Relaxed structures: RuAl(110) on HfC(001) (rock salt structure)

The metal film is strained to fit the substrate, and the learned potential PET-MAD placed it. DFT then relaxed the substrate's upper half and the film's two nearest planes, with the rest of the film rigid.

The substrate's slab alone (24 C and 24 Hf atoms), relaxed in r2SCAN+rVV10:
48
Lattice="3.2741 6.5481 0 -6.5481 6.5481 0 0 0 26.5629" pbc="T T F"
C -1.637 1.636 5.5
C -4.911 4.911 5.5
C -1.637 4.911 5.5
C 1.637 4.911 5.5
C -4.911 8.185 5.5
C -1.637 8.185 5.5
Hf 0 0 5.581
Hf -3.274 3.274 5.581
Hf 0 3.274 5.581
Hf -3.274 6.548 5.581
Hf 0 6.548 5.581
Hf -3.274 9.822 5.581
C 0 0 7.819
Hf -1.637 1.637 7.819
C -3.274 3.274 7.819
C 0 3.274 7.819
Hf -4.911 4.911 7.819
Hf -1.637 4.911 7.819
Hf 1.637 4.911 7.819
C -3.274 6.548 7.819
C 0 6.548 7.819
Hf -4.911 8.185 7.819
Hf -1.637 8.185 7.819
C -3.274 9.822 7.819
Hf 0 0 10.108
C -1.637 1.637 10.131
Hf -3.274 3.274 10.108
Hf 0 3.274 10.108
C -4.911 4.911 10.131
C -1.637 4.911 10.131
C 1.637 4.911 10.131
Hf -3.274 6.548 10.108
Hf 0 6.548 10.108
C -4.911 8.185 10.131
C -1.637 8.185 10.131
Hf -3.274 9.822 10.108
C 0 0 12.437
Hf -1.637 1.637 12.359
C -3.274 3.274 12.437
C 0 3.274 12.437
Hf -4.911 4.911 12.359
Hf -1.637 4.911 12.359
Hf 1.637 4.911 12.359
C -3.274 6.548 12.437
C 0 6.548 12.437
Hf -4.911 8.185 12.359
Hf -1.637 8.185 12.359
C -3.274 9.822 12.437

The strained film alone (20 Al and 20 Ru atoms), relaxed in r2SCAN+rVV10:
40
Lattice="3.2741 6.5481 0 -6.5481 6.5481 0 0 0 26.5629" pbc="T T F"
Ru -0.721 1 14.787
Al -0.394 3.619 14.784
Ru -2.685 4.928 14.787
Al 2.226 4.929 14.784
Al -4.977 6.238 14.784
Ru -0.066 6.238 14.787
Al -2.358 7.548 14.784
Ru -4.65 8.857 14.787
Al 0.261 8.857 14.784
Ru -2.031 10.167 14.787
Al 0.589 1.654 16.866
Ru -1.703 2.963 16.866
Al -3.995 4.273 16.866
Ru 0.916 4.273 16.866
Al -1.376 5.583 16.866
Ru -3.667 6.892 16.866
Al 1.244 6.892 16.866
Ru -1.048 8.202 16.866
Al -3.34 9.511 16.866
Ru -3.013 12.131 16.866
Ru -0.721 0.999 18.942
Al -0.394 3.619 18.942
Ru -2.686 4.928 18.942
Al 2.226 4.928 18.942
Al -4.977 6.238 18.942
Ru -0.066 6.238 18.942
Al -2.358 7.547 18.942
Ru -4.65 8.857 18.942
Al 0.261 8.857 18.942
Ru -2.031 10.167 18.942
Al 0.589 1.654 21.047
Ru -1.703 2.964 21.047
Al -3.995 4.273 21.047
Ru 0.916 4.273 21.047
Al -1.376 5.583 21.047
Ru -3.668 6.893 21.047
Al 1.243 6.893 21.047
Ru -1.049 8.202 21.047
Al -3.34 9.512 21.047
Ru -3.013 12.131 21.047
